Relaxed structures from a DFT study of Ru at the Σ7 (321)[-111] symmetric tilt grain boundary in bcc Mo

They can include metastable forms and reference structures, such as a clean host or a free molecule. Learned potentials proposed many of the starting structures, and made any amorphous part.

A periodic cell (Mo149Ru), relaxed in r2SCAN with the first 20 atoms held:
150
Lattice="7.2764 6.8065 0 -6.3669 6.8065 0 0 0 25.7458" pbc="T T T"
Mo -0.894 1.156 0.536
Mo -4.533 7.961 0.536
Mo -1.804 7.962 0.536
Mo 0.925 7.962 0.536
Mo 3.654 7.962 0.536
Mo -1.869 3.673 0.943
Mo 0.859 3.672 0.943
Mo 3.588 3.673 0.943
Mo -0.05 10.479 0.943
Mo 2.678 10.479 0.943
Mo 0.036 1.312 23.963
Mo -3.602 8.119 23.963
Mo -0.873 8.119 23.963
Mo 1.855 8.119 23.963
Mo 4.584 8.119 23.963
Mo -2.767 5.698 24.999
Mo -0.039 5.698 24.999
Mo 2.69 5.698 24.999
Mo 5.419 5.698 24.999
Mo 1.78 12.504 24.999
Mo -5.469 5.994 2.043
Mo -2.741 5.996 2.044
Mo -0.011 5.995 2.044
Mo 2.717 5.994 2.043
Mo 5.446 5.996 2.045
Mo -0.013 1.68 2.9
Mo -3.651 8.486 2.898
Mo -0.923 8.487 2.899
Mo 1.804 8.487 2.9
Mo 4.533 8.487 2.898
Mo -3.641 4.066 3.637
Mo -0.915 4.066 3.635
Mo 1.816 4.066 3.638
Mo -1.822 10.872 3.636
Mo 0.906 10.873 3.638
Mo -4.567 6.499 4.542
Mo -1.839 6.497 4.541
Mo 0.888 6.498 4.539
Mo 3.617 6.499 4.54
Mo 6.346 6.499 4.538
Mo -1.838 2.133 5.375
Mo 0.888 2.131 5.367
Mo -2.746 8.939 5.377
Mo -0.022 8.94 5.379
Mo 2.71 8.94 5.373
Mo -2.736 4.549 6.195
Mo -0.005 4.546 6.197
Mo 2.722 4.547 6.194
Mo -0.916 11.357 6.194
Mo 1.811 11.357 6.193
Mo 4.538 6.996 7.048
Mo -0.009 0.19 7.053
Mo -3.648 6.993 7.054
Mo -0.916 6.987 7.056
Mo 1.808 6.989 7.052
Mo -0.916 2.61 7.924
Mo 1.815 2.61 7.915
Mo -1.831 9.416 7.928
Mo 0.9 9.413 7.917
Mo 3.626 9.415 7.922
Mo -4.556 5.022 8.703
Mo -1.821 5.014 8.707
Mo 0.911 5.016 8.707
Mo 3.643 5.044 8.686
Mo -0.004 11.834 8.705
Mo -5.444 7.506 9.572
Mo -2.718 7.46 9.561
Mo 0.009 7.476 9.571
Mo 2.725 7.47 9.574
Mo 5.455 7.479 9.571
Ru 2.742 3.072 10.447
Mo -2.735 3.06 10.525
Mo -0.026 3.058 10.528
Mo -0.88 9.859 10.495
Mo 1.822 9.868 10.531
Mo 1.794 5.411 11.122
Mo 4.492 5.427 11.098
Mo -3.676 5.481 11.096
Mo -0.939 5.462 11.106
Mo 0.868 12.279 11.098
Mo -0.876 1.109 12.114
Mo -4.512 7.941 12.12
Mo -1.817 7.931 12.086
Mo 0.931 7.909 12.116
Mo 3.664 7.903 12.111
Mo -2.761 5.703 13.413
Mo -0.034 5.703 13.423
Mo 2.691 5.717 13.431
Mo 5.429 5.697 13.413
Mo 1.791 12.491 13.414
Mo -1.788 3.169 13.794
Mo 0.933 3.174 13.819
Mo -2.703 9.993 13.787
Mo 0.026 9.976 13.772
Mo 2.762 9.971 13.784
Mo 6.366 7.647 14.915
Mo -4.551 7.651 14.903
Mo -1.82 7.66 14.902
Mo 0.909 7.657 14.919
Mo 3.642 7.656 14.918
Mo -3.633 5.147 15.764
Mo -0.909 5.15 15.771
Mo 1.82 5.149 15.776
Mo 4.55 5.145 15.766
Mo 0.912 11.952 15.767
Mo -0.006 2.761 16.503
Mo 2.725 2.762 16.503
Mo -0.918 9.568 16.501
Mo 1.811 9.571 16.502
Mo 4.542 9.569 16.505
Mo -5.441 7.128 17.406
Mo -2.717 7.13 17.404
Mo 0.012 7.13 17.408
Mo 2.742 7.128 17.41
Mo 5.472 7.127 17.41
Mo -1.808 4.683 18.244
Mo 0.921 4.683 18.245
Mo 3.65 4.683 18.246
Mo 0.011 11.49 18.243
Mo 2.741 11.49 18.243
Mo -0.906 2.261 19.062
Mo 1.822 2.261 19.061
Mo -1.816 9.068 19.061
Mo 0.913 9.068 19.061
Mo 3.641 9.068 19.061
Mo -3.63 6.622 19.92
Mo -0.902 6.622 19.92
Mo 1.827 6.622 19.921
Mo 4.556 6.622 19.922
Mo 0.919 13.428 19.921
Mo -2.719 4.189 20.789
Mo 0.011 4.189 20.79
Mo 2.739 4.189 20.789
Mo -0.899 10.995 20.789
Mo 1.83 10.995 20.788
Mo 0.912 1.777 21.572
Mo -2.726 8.584 21.572
Mo 0.003 8.584 21.572
Mo 2.731 8.584 21.572
Mo 5.46 8.583 21.572
Mo -4.549 6.11 22.434
Mo -1.82 6.11 22.434
Mo 0.908 6.11 22.434
Mo 3.637 6.11 22.434
Mo 6.366 6.11 22.434
Mo -0.919 3.73 23.404
Mo 1.81 3.73 23.404
Mo -1.828 10.537 23.404
Mo 0.9 10.536 23.404
Mo 3.629 10.536 23.403

A slab (Mo149Ru), relaxed in r2SCAN with the first 20 atoms held:
150
Lattice="7.2764 6.8065 0 -6.3669 6.8065 0 0 0 37.22" pbc="T T F"
Mo 0.014 1.483 17.141
Mo -3.624 8.29 17.141
Mo -0.895 8.29 17.141
Mo 1.833 8.29 17.141
Mo 4.562 8.29 17.141
Mo -2.746 5.765 18.059
Mo -0.018 5.765 18.059
Mo 2.711 5.765 18.059
Mo 5.44 5.765 18.059
Mo 1.801 12.571 18.059
Mo -0.871 1.008 19.441
Mo -4.51 7.814 19.441
Mo -1.781 7.814 19.441
Mo 0.948 7.814 19.441
Mo 3.676 7.814 19.441
Mo -1.858 3.556 19.504
Mo 0.871 3.555 19.504
Mo 3.599 3.556 19.504
Mo -0.039 10.362 19.504
Mo 2.69 10.362 19.504
Mo -2.715 5.768 6.494
Mo -0.011 5.785 6.503
Mo 5.479 5.77 6.492
Mo 1.822 12.578 6.499
Ru 2.759 5.771 6.595
Mo -1.839 3.386 7.249
Mo -0.036 10.19 7.246
Mo 2.71 10.184 7.248
Mo 0.884 3.393 7.266
Mo -2.739 10.158 7.252
Mo 6.384 7.75 7.944
Mo -4.531 7.759 7.948
Mo -1.804 7.759 7.949
Mo 3.661 7.779 7.925
Mo 0.93 7.738 7.968
Mo -3.594 5.329 8.823
Mo -0.871 5.334 8.824
Mo 4.58 5.332 8.812
Mo 0.953 12.134 8.813
Mo 1.832 5.323 8.853
Mo -2.686 2.898 9.652
Mo 0.042 2.894 9.656
Mo 2.777 2.903 9.652
Mo -0.862 9.71 9.653
Mo 1.863 9.701 9.653
Mo -5.419 7.273 10.498
Mo -2.693 7.275 10.501
Mo 0.032 7.273 10.504
Mo 2.767 7.27 10.487
Mo 5.491 7.27 10.489
Mo -1.807 4.831 11.371
Mo 0.924 4.831 11.373
Mo 3.658 4.833 11.37
Mo 0.011 11.64 11.363
Mo 2.741 11.64 11.368
Mo -0.897 2.405 12.201
Mo 1.833 2.402 12.203
Mo -1.807 9.209 12.202
Mo 0.923 9.21 12.2
Mo 3.652 9.206 12.198
Mo -3.629 6.779 13.039
Mo -0.9 6.779 13.039
Mo 1.829 6.78 13.04
Mo 4.557 6.78 13.037
Mo 0.918 13.586 13.036
Mo -2.714 4.349 13.893
Mo 0.017 4.347 13.894
Mo 2.745 4.348 13.892
Mo -0.893 11.156 13.893
Mo 1.834 11.154 13.889
Mo 0.921 1.927 14.706
Mo -2.716 8.735 14.706
Mo 0.013 8.735 14.704
Mo 2.741 8.735 14.705
Mo 5.469 8.734 14.704
Mo -4.546 6.286 15.542
Mo -1.817 6.285 15.543
Mo 0.912 6.285 15.544
Mo 3.641 6.286 15.542
Mo 6.37 6.285 15.541
Mo -0.894 3.863 16.472
Mo 1.835 3.865 16.474
Mo -1.804 10.67 16.474
Mo 0.925 10.671 16.473
Mo 3.654 10.67 16.471
Mo -2.748 5.81 20.866
Mo -0.018 5.81 20.866
Mo 2.71 5.81 20.866
Mo 5.439 5.81 20.866
Mo 1.8 12.616 20.866
Mo 0.008 1.53 21.752
Mo -3.63 8.337 21.752
Mo -0.902 8.336 21.752
Mo 1.827 8.336 21.752
Mo 4.555 8.336 21.752
Mo -3.625 3.906 22.439
Mo -0.897 3.906 22.439
Mo 1.832 3.906 22.439
Mo -1.806 10.712 22.439
Mo 0.923 10.712 22.439
Mo -4.559 6.331 23.366
Mo -1.83 6.331 23.366
Mo 0.899 6.331 23.366
Mo 3.628 6.331 23.366
Mo 6.356 6.331 23.366
Mo -1.827 1.97 24.19
Mo 0.902 1.97 24.19
Mo -2.736 8.777 24.19
Mo -0.008 8.777 24.19
Mo 2.721 8.777 24.19
Mo -2.73 4.385 25.005
Mo -0.001 4.385 25.005
Mo 2.728 4.385 25.005
Mo -0.911 11.191 25.005
Mo 1.818 11.191 25.005
Mo -0.003 0.011 25.859
Mo -3.641 6.817 25.859
Mo -0.913 6.817 25.859
Mo 1.816 6.817 25.859
Mo 4.544 6.817 25.859
Mo -0.891 2.453 26.721
Mo 1.837 2.453 26.721
Mo -1.801 9.259 26.721
Mo 0.928 9.259 26.721
Mo 3.657 9.259 26.721
Mo -4.52 4.878 27.567
Mo -1.791 4.878 27.567
Mo 0.937 4.878 27.567
Mo 3.666 4.878 27.567
Mo 0.028 11.685 27.567
Mo -5.436 7.314 28.402
Mo -2.707 7.314 28.402
Mo 0.022 7.314 28.402
Mo 2.75 7.314 28.402
Mo 5.479 7.314 28.402
Mo -2.73 2.933 29.27
Mo -0.002 2.933 29.27
Mo 2.727 2.933 29.27
Mo -0.911 9.74 29.27
Mo 1.817 9.74 29.27
Mo -3.69 5.358 29.974
Mo -0.962 5.358 29.974
Mo 1.767 5.358 29.974
Mo 4.496 5.358 29.974
Mo 0.857 12.165 29.974
Mo -4.571 7.757 30.718
Mo -1.843 7.756 30.718
Mo 0.886 7.757 30.718
Mo 3.615 7.757 30.718
Mo 6.343 7.757 30.718

A slab (Mo149Ru), relaxed in r2SCAN with the first 20 atoms held:
150
Lattice="7.2764 6.8065 0 -6.3669 6.8065 0 0 0 37.22" pbc="T T F"
Mo 0.014 1.483 17.141
Mo -3.624 8.29 17.141
Mo -0.895 8.29 17.141
Mo 1.833 8.29 17.141
Mo 4.562 8.29 17.141
Mo -2.746 5.765 18.059
Mo -0.018 5.765 18.059
Mo 2.711 5.765 18.059
Mo 5.44 5.765 18.059
Mo 1.801 12.571 18.059
Mo -0.871 1.008 19.441
Mo -4.51 7.814 19.441
Mo -1.781 7.814 19.441
Mo 0.948 7.814 19.441
Mo 3.676 7.814 19.441
Mo -1.858 3.556 19.504
Mo 0.871 3.555 19.504
Mo 3.599 3.556 19.504
Mo -0.039 10.362 19.504
Mo 2.69 10.362 19.504
Mo -2.736 5.774 6.504
Mo -0.007 5.774 6.504
Mo 2.722 5.774 6.504
Mo 5.45 5.774 6.504
Mo 1.812 12.581 6.504
Mo -1.854 3.375 7.246
Mo 0.875 3.375 7.246
Mo 3.604 3.375 7.246
Mo -0.034 10.181 7.246
Mo 2.694 10.181 7.246
Mo -4.538 7.757 7.955
Mo -1.809 7.757 7.955
Mo 0.92 7.757 7.955
Mo 3.648 7.757 7.955
Mo 6.377 7.757 7.955
Mo -3.601 5.328 8.821
Mo -0.873 5.328 8.821
Mo 1.856 5.328 8.821
Mo 4.585 5.328 8.821
Mo 0.947 12.134 8.821
Mo -2.688 2.897 9.653
Mo 0.041 2.897 9.653
Mo 2.769 2.897 9.653
Mo -0.869 9.704 9.653
Mo 1.86 9.704 9.653
Mo -5.424 7.27 10.501
Mo -2.696 7.27 10.501
Mo 0.033 7.27 10.501
Mo 2.762 7.27 10.501
Mo 5.49 7.27 10.501
Mo -1.807 4.831 11.369
Mo 0.921 4.832 11.369
Mo 3.65 4.832 11.369
Mo 0.012 11.638 11.369
Mo 2.74 11.638 11.369
Mo -0.899 2.402 12.2
Mo 1.83 2.402 12.2
Mo -1.809 9.208 12.2
Mo 0.92 9.208 12.2
Mo 3.649 9.209 12.2
Mo -3.631 6.78 13.039
Mo -0.902 6.78 13.039
Mo 1.827 6.78 13.039
Mo 4.555 6.78 13.039
Mo 0.917 13.586 13.039
Mo -2.714 4.347 13.892
Mo 0.014 4.347 13.892
Mo 2.743 4.347 13.892
Mo -0.895 11.154 13.892
Mo 1.833 11.154 13.892
Mo 0.92 1.928 14.705
Mo -2.718 8.734 14.705
Mo 0.01 8.734 14.705
Mo 2.739 8.734 14.705
Mo 5.468 8.734 14.705
Mo -4.546 6.285 15.543
Mo -1.817 6.285 15.542
Mo 0.911 6.285 15.543
Mo 3.64 6.285 15.543
Mo 6.369 6.285 15.543
Mo -0.895 3.864 16.474
Mo 1.833 3.864 16.473
Mo -1.804 10.67 16.473
Mo 0.924 10.671 16.473
Mo 3.653 10.671 16.474
Mo -2.748 5.81 20.867
Mo -0.02 5.811 20.868
Mo 2.709 5.81 20.864
Mo 5.439 5.81 20.865
Mo 1.801 12.617 20.867
Mo 0.007 1.53 21.753
Mo -3.631 8.336 21.751
Mo -0.902 8.338 21.751
Mo 1.826 8.337 21.753
Mo 4.555 8.338 21.751
Mo -3.627 3.906 22.441
Mo -0.898 3.906 22.436
Mo 1.831 3.905 22.441
Mo -1.806 10.712 22.437
Mo 0.923 10.713 22.438
Mo -4.559 6.331 23.366
Mo -1.831 6.331 23.367
Mo 0.898 6.332 23.366
Mo 3.627 6.332 23.364
Mo 6.355 6.332 23.366
Mo -1.828 1.97 24.191
Mo 0.902 1.972 24.188
Mo -2.734 8.775 24.189
Mo -0.008 8.779 24.192
Mo 2.721 8.778 24.19
Mo -2.73 4.388 25.004
Mo -0.003 4.385 25.006
Mo 2.726 4.383 24.998
Mo -0.908 11.19 25.001
Mo 1.815 11.194 25.01
Mo -0.005 0.01 25.857
Mo -3.639 6.819 25.861
Mo -0.91 6.818 25.86
Mo 1.814 6.819 25.856
Mo 4.54 6.811 25.863
Mo -0.889 2.464 26.716
Mo 1.836 2.452 26.72
Mo -1.795 9.266 26.735
Mo 0.928 9.258 26.731
Mo 3.657 9.261 26.722
Mo 3.658 4.866 27.529
Mo -4.52 4.88 27.572
Mo -1.793 4.879 27.566
Mo 0.942 4.886 27.572
Mo 0.027 11.688 27.57
Mo -5.431 7.315 28.398
Mo -2.699 7.316 28.406
Mo 0.024 7.305 28.402
Mo 2.753 7.311 28.401
Mo 5.492 7.333 28.392
Mo -2.742 2.931 29.284
Mo 0.002 2.935 29.274
Mo 2.74 2.949 29.257
Mo -0.911 9.727 29.313
Mo 1.819 9.73 29.278
Ru 4.499 5.373 29.854
Mo -3.694 5.357 29.981
Mo -0.957 5.351 29.979
Mo 1.757 5.365 29.986
Mo 0.868 12.157 29.97
Mo 0.907 7.739 30.727
Mo 3.598 7.743 30.721
Mo 6.326 7.733 30.692
Mo -4.579 7.762 30.7
Mo -1.817 7.75 30.721

A slab (Mo150Ru), relaxed in r2SCAN with the first 20 atoms held:
151
Lattice="7.2764 6.8065 0 -6.3669 6.8065 0 0 0 37.22" pbc="T T F"
Mo 0.014 1.483 17.141
Mo -3.624 8.29 17.141
Mo -0.895 8.29 17.141
Mo 1.833 8.29 17.141
Mo 4.562 8.29 17.141
Mo -2.746 5.765 18.059
Mo -0.018 5.765 18.059
Mo 2.711 5.765 18.059
Mo 5.44 5.765 18.059
Mo 1.801 12.571 18.059
Mo -0.871 1.008 19.441
Mo -4.51 7.814 19.441
Mo -1.781 7.814 19.441
Mo 0.948 7.814 19.441
Mo 3.676 7.814 19.441
Mo -1.858 3.556 19.504
Mo 0.871 3.555 19.504
Mo 3.599 3.556 19.504
Mo -0.039 10.362 19.504
Mo 2.69 10.362 19.504
Mo -2.735 5.774 6.504
Mo -0.006 5.774 6.504
Mo 2.723 5.774 6.504
Mo 5.451 5.774 6.504
Mo 1.813 12.58 6.504
Mo -1.853 3.374 7.246
Mo 0.876 3.374 7.246
Mo 3.605 3.374 7.246
Mo -0.034 10.181 7.246
Mo 2.695 10.181 7.246
Mo -4.537 7.757 7.955
Mo -1.808 7.757 7.955
Mo 0.92 7.757 7.955
Mo 3.649 7.757 7.955
Mo 6.378 7.757 7.955
Mo -3.601 5.328 8.821
Mo -0.872 5.328 8.821
Mo 1.857 5.328 8.821
Mo 4.585 5.328 8.821
Mo 0.947 12.134 8.821
Mo -2.687 2.897 9.653
Mo 0.041 2.897 9.653
Mo 2.77 2.897 9.653
Mo -0.868 9.703 9.653
Mo 1.861 9.703 9.653
Mo -5.424 7.27 10.501
Mo -2.695 7.27 10.501
Mo 0.034 7.27 10.501
Mo 2.762 7.27 10.501
Mo 5.491 7.27 10.501
Mo -1.807 4.831 11.369
Mo 0.922 4.831 11.369
Mo 3.65 4.831 11.369
Mo 0.012 11.638 11.369
Mo 2.741 11.638 11.369
Mo -0.899 2.402 12.2
Mo 1.83 2.402 12.2
Mo -1.808 9.208 12.2
Mo 0.92 9.208 12.2
Mo 3.649 9.208 12.201
Mo -3.63 6.78 13.039
Mo -0.902 6.78 13.039
Mo 1.827 6.78 13.039
Mo 4.556 6.78 13.039
Mo 0.918 13.586 13.039
Mo -2.714 4.347 13.892
Mo 0.015 4.347 13.892
Mo 2.743 4.347 13.892
Mo -0.895 11.154 13.892
Mo 1.834 11.154 13.892
Mo 0.92 1.927 14.705
Mo -2.718 8.734 14.705
Mo 0.011 8.734 14.705
Mo 2.739 8.734 14.705
Mo 5.468 8.734 14.705
Mo -4.546 6.285 15.543
Mo -1.817 6.285 15.543
Mo 0.912 6.285 15.543
Mo 3.64 6.285 15.543
Mo 6.369 6.285 15.542
Mo -0.895 3.864 16.474
Mo 1.834 3.864 16.474
Mo -1.804 10.671 16.473
Mo 0.924 10.671 16.473
Mo 3.653 10.67 16.474
Mo -2.752 5.811 20.865
Mo -0.021 5.811 20.868
Mo 2.707 5.809 20.865
Mo 5.435 5.81 20.866
Mo 1.797 12.616 20.866
Mo 4.549 8.338 21.748
Mo -0.001 1.531 21.752
Mo -3.633 8.336 21.751
Mo -0.905 8.338 21.751
Mo 1.824 8.339 21.752
Mo -3.63 3.907 22.441
Mo -0.901 3.907 22.436
Mo 1.829 3.906 22.44
Mo -1.81 10.712 22.441
Mo 0.917 10.715 22.441
Mo -4.564 6.334 23.365
Mo -1.833 6.332 23.367
Mo 0.896 6.333 23.365
Mo 3.622 6.333 23.365
Mo 6.352 6.331 23.365
Mo -1.831 1.973 24.199
Mo 0.902 1.972 24.182
Mo -2.737 8.777 24.19
Mo -0.01 8.774 24.194
Mo 2.716 8.776 24.195
Mo -2.739 4.395 24.999
Mo -0.005 4.385 24.998
Mo 2.722 4.384 25.012
Mo -0.917 11.193 25.012
Mo 1.811 11.192 25.011
Mo -0.006 0.011 25.858
Mo -3.647 6.824 25.858
Mo -0.917 6.819 25.866
Mo 1.808 6.816 25.863
Mo 4.54 6.81 25.857
Mo -0.913 2.449 26.684
Mo 1.838 2.452 26.717
Mo -1.802 9.261 26.722
Mo 0.917 9.266 26.732
Mo 3.639 9.256 26.72
Mo -1.799 4.876 27.549
Mo -4.525 4.881 27.562
Mo 0.93 4.877 27.576
Mo 3.653 4.882 27.578
Mo 0.026 11.693 27.575
Mo -5.44 7.328 28.399
Mo -2.707 7.307 28.408
Mo 0.025 7.299 28.426
Mo 2.749 7.326 28.396
Mo 5.468 7.313 28.39
Mo -0.042 2.933 29.221
Mo -2.749 2.951 29.244
Mo 2.773 2.932 29.285
Mo -0.914 9.746 29.274
Mo 1.799 9.739 29.275
Mo -0.977 5.348 30.039
Mo -3.674 5.354 29.98
Mo 4.516 5.387 29.985
Mo 0.87 12.197 29.99
Mo 1.782 5.345 30.064
Mo -1.858 7.726 30.739
Mo 0.896 7.734 30.735
Mo 3.624 7.752 30.711
Mo 6.336 7.803 30.729
Mo -4.556 7.809 30.756
Ru 0.873 3.409 31.373
